Relaxed point defects in Ra2InPaO6 (P-3m1)

Each is one defect in a periodic cell, named by the atoms that it adds and removes. Nearby atoms may have rearranged, and its site needn't be the most stable one. Unless it was free, the lattice is the bulk crystal's, which may come from another functional.

K in place of one Ra atom (In9KO54Pa9Ra17, charge -1), loosely relaxed in r2SCAN:
90
Lattice="9.3246 5.3835 0 0 10.7671 0 0 0 15.3538" pbc="T T T"
In 0.004 0.006 0.006
In 3.111 5.376 0.009
In 6.231 10.764 0.008
O 1.48 0.984 1.242
O 3.383 3.588 1.213
O 4.581 6.434 1.247
O 0.232 8.947 1.215
O 6.39 8.972 1.217
O 7.64 11.849 1.241
O 7.694 6.025 1.278
O 1.525 6.112 1.28
O 4.584 11.456 1.283
K 0.014 3.572 1.469
Ra 3.121 8.958 1.452
Ra 6.231 14.344 1.459
Pa 3.094 1.799 2.392
Pa 0.011 7.142 2.391
Pa 6.259 7.186 2.393
Ra 0.013 0.007 3.77
O 1.802 2.798 3.841
Ra 3.107 5.381 3.774
O 6.01 5.521 3.828
O 1.546 7.833 3.821
O 4.881 8.192 3.786
Ra 6.227 10.762 3.777
O 2.911 10.901 3.836
O 4.657 13.214 3.812
O 7.99 13.577 3.78
O 7.742 7.806 3.878
O 9.116 10.935 3.885
In 3.102 1.8 5.414
In 6.201 7.182 5.416
In 9.314 12.576 5.416
Ra 6.211 3.601 5.907
Ra 3.105 8.984 5.913
Ra 9.322 8.985 5.882
O 0.207 9.068 6.347
O 1.36 1.091 6.383
O 3.332 3.667 6.372
O 4.462 6.479 6.371
O 6.419 9.06 6.361
O 4.565 11.462 6.45
O 7.574 11.882 6.395
O 1.459 6.089 6.462
O 7.654 6.073 6.477
Pa 0.003 0.003 7.679
Pa 3.115 5.383 7.675
Pa 6.221 10.77 7.675
O 4.775 4.699 8.906
O 1.666 10.07 8.894
O 7.875 10.074 8.91
O 1.76 4.295 8.986
O 2.913 7.095 8.996
O 9.131 7.092 9.007
O 4.869 9.671 8.973
O 6.008 12.479 9.001
O 7.982 15.047 8.981
Ra 0.021 7.164 9.428
Ra 6.241 7.172 9.427
Ra 3.119 12.555 9.424
In 0.02 3.584 9.949
In 3.131 8.968 9.934
In 6.237 14.352 9.938
O 4.681 2.94 11.529
O 0.21 5.24 11.521
O 6.438 5.243 11.517
O 1.582 8.31 11.524
O 7.8 8.319 11.536
O 3.312 10.629 11.507
Ra 0.009 0.012 11.559
O 1.347 2.586 11.565
Ra 3.11 5.379 11.564
O 4.465 7.969 11.558
Ra 6.231 10.761 11.56
O 7.562 13.339 11.559
Pa 0.002 3.595 12.983
Pa 6.216 3.592 12.959
Pa 3.112 8.98 12.955
Ra 3.099 1.805 13.956
O 1.711 4.356 14.047
Ra 0.003 7.179 13.95
Ra 6.22 7.199 13.956
O 7.817 10.109 14.02
O 4.754 4.717 14.073
O 9.099 7.134 14.07
O 2.896 7.183 14.132
O 4.772 9.728 14.103
O 1.626 10.077 14.064
O 5.974 12.565 14.131
O 7.894 15.078 14.106

K in place of one Ra atom (In9KO54Pa9Ra17, charge +1), loosely relaxed in r2SCAN:
90
Lattice="9.3246 5.3835 0 0 10.7671 0 0 0 15.3538" pbc="T T T"
In 3.068 5.39 0.027
In 6.203 10.72 0.036
O 0.117 8.899 1.031
O 1.736 11.533 1.089
Ra 6.073 14.251 1.139
O 3.094 3.582 1.229
O 4.834 6.128 1.161
O 7.952 6.49 1.178
O 7.84 11.644 1.22
Ra 0.029 3.635 1.374
Ra 3.173 8.934 1.393
O 6.19 8.916 1.403
O 4.8 11.688 1.378
O 1.628 6.326 1.475
Pa 6.347 6.986 2.405
Pa 3.095 12.529 2.432
Pa 9.269 12.72 2.397
O 6.828 4.748 3.507
O 7.544 14.182 3.475
O 1.594 2.647 3.712
Ra 2.993 5.31 3.827
O 4.779 7.537 3.779
Ra 6.164 10.684 3.767
K 0.158 10.834 3.827
O 4.439 2.692 3.937
O 1.264 8.093 3.925
O 3.252 10.881 3.901
O 9.108 11.11 3.878
O 7.541 7.905 3.973
In 3.076 1.815 5.456
In 9.319 12.565 5.538
In 6.133 7.287 5.561
Ra 6.182 3.583 6.041
Ra 9.301 8.882 5.971
Ra 2.961 9.059 6.01
O 4.627 6.011 6.227
O 7.52 11.717 6.205
O 1.422 0.845 6.324
O 5.802 9.2 6.26
O 2.768 3.689 6.386
O 9.04 14.421 6.44
O 1.583 6.411 6.593
O 7.671 6.501 6.741
O 4.573 11.877 6.766
Pa 3.142 5.363 7.694
Pa 9.313 5.397 7.691
Pa 6.213 10.804 7.69
O 7.862 9.713 8.616
O 4.705 4.287 8.746
O 1.625 9.732 8.721
O 0.297 1.694 9.033
O 3.46 7.086 8.964
O 1.693 4.628 9.112
O 7.911 4.588 9.112
O 4.852 9.94 9.116
O 6.556 12.436 9.056
Ra 0.054 7.192 9.44
Ra 3.135 12.55 9.399
Ra 6.281 7.173 9.452
In 0.044 3.596 9.918
In 3.175 8.951 9.925
In 6.275 14.329 9.939
O 1.785 8.006 11.442
Ra 0.014 0.03 11.541
O 6.098 5.246 11.501
Ra 3.122 5.382 11.544
O 7.966 8.062 11.453
O 3.041 10.619 11.487
O 9.171 10.654 11.498
O 4.867 13.412 11.457
O 1.541 2.897 11.618
Ra 6.199 10.783 11.566
O 7.762 13.634 11.629
O 4.658 8.2 11.657
Pa 6.19 3.59 12.927
Pa 3.101 8.964 12.939
Pa 9.302 9.002 12.936
Ra 3.065 1.78 13.905
Ra 6.211 7.168 13.92
O 1.389 9.818 13.897
Ra 9.307 12.6 13.895
O 0.091 1.784 14.043
O 4.486 4.398 14.003
O 7.612 9.735 14.091
O 6.236 12.517 14.096
O 1.392 4.647 14.216
O 7.637 4.611 14.176
O 3.105 7.193 14.197
O 4.529 9.947 14.246
In 0.041 10.781 15.306

K in place of one Ra atom (In9KO54Pa9Ra17, atomic moments summing to 0.9 μB), loosely relaxed in r2SCAN:
90
Lattice="9.3246 5.3835 0 0 10.7671 0 0 0 15.3538" pbc="T T T"
In 3.128 5.389 0.003
In 0.004 10.766 0.006
In 6.231 10.764 0.009
O 3.352 3.601 1.208
O 4.595 6.412 1.247
O 0.22 8.933 1.196
O 6.37 8.983 1.227
O 7.635 11.837 1.248
O 1.47 0.959 1.258
O 7.695 6.036 1.27
O 1.539 6.146 1.266
O 4.571 11.485 1.259
K 0.006 3.574 1.49
Ra 3.116 8.964 1.465
Ra 6.222 14.355 1.464
Pa 3.082 1.811 2.381
Pa 0.008 7.135 2.383
Pa 6.262 7.192 2.392
Ra 0.012 0.008 3.783
O 1.793 2.789 3.838
Ra 3.114 5.387 3.788
O 6.035 5.524 3.824
O 1.536 7.851 3.803
O 4.877 8.18 3.786
Ra 6.222 10.762 3.788
O 2.926 10.912 3.82
O 4.644 13.243 3.78
O 7.978 13.552 3.761
O 7.736 7.832 3.86
O 9.124 10.937 3.868
In 3.108 1.805 5.413
In 0.002 7.195 5.412
In 6.208 7.185 5.415
Ra 0.002 3.604 5.89
Ra 6.217 3.602 5.918
Ra 3.114 8.986 5.915
O 0.198 9.072 6.34
O 1.38 1.081 6.387
O 3.33 3.671 6.37
O 1.483 6.103 6.444
O 4.481 6.469 6.38
O 6.416 9.058 6.366
O 4.594 11.48 6.425
O 7.601 11.868 6.399
O 7.676 6.091 6.467
Pa 0.011 0.006 7.679
Pa 3.119 5.387 7.679
Pa 6.229 10.773 7.672
O 4.768 4.688 8.917
O 1.657 10.06 8.905
O 7.859 10.063 8.938
O 1.752 4.313 8.987
O 2.931 7.1 8.999
O 9.147 7.095 9.016
O 4.857 9.694 8.967
O 6.024 12.483 8.996
O 7.977 15.063 8.975
Ra 0.028 7.172 9.424
Ra 6.243 7.172 9.416
Ra 3.125 12.558 9.421
In 3.134 8.971 9.936
In 6.245 14.353 9.937
In 0.027 3.587 9.954
Ra 0.017 0.012 11.542
O 4.699 2.919 11.541
O 0.205 5.241 11.541
O 6.427 5.241 11.523
Ra 3.123 5.385 11.542
O 1.599 8.295 11.54
O 3.306 10.635 11.519
O 1.368 2.609 11.581
O 4.487 7.992 11.561
O 7.824 8.298 11.566
Ra 6.24 10.759 11.554
O 7.578 13.349 11.56
Pa 0.016 3.6 12.998
Pa 3.128 8.984 12.956
Pa 6.227 14.353 12.956
Ra 0.016 7.182 13.925
Ra 6.239 7.195 13.934
Ra 3.123 12.566 13.921
O 1.721 4.385 14.048
O 7.826 10.082 14.04
O 4.764 4.703 14.081
O 9.127 7.138 14.085
O 2.924 7.19 14.134
O 4.782 9.742 14.101
O 1.629 10.059 14.072
O 6.007 12.56 14.127
O 7.893 15.106 14.099
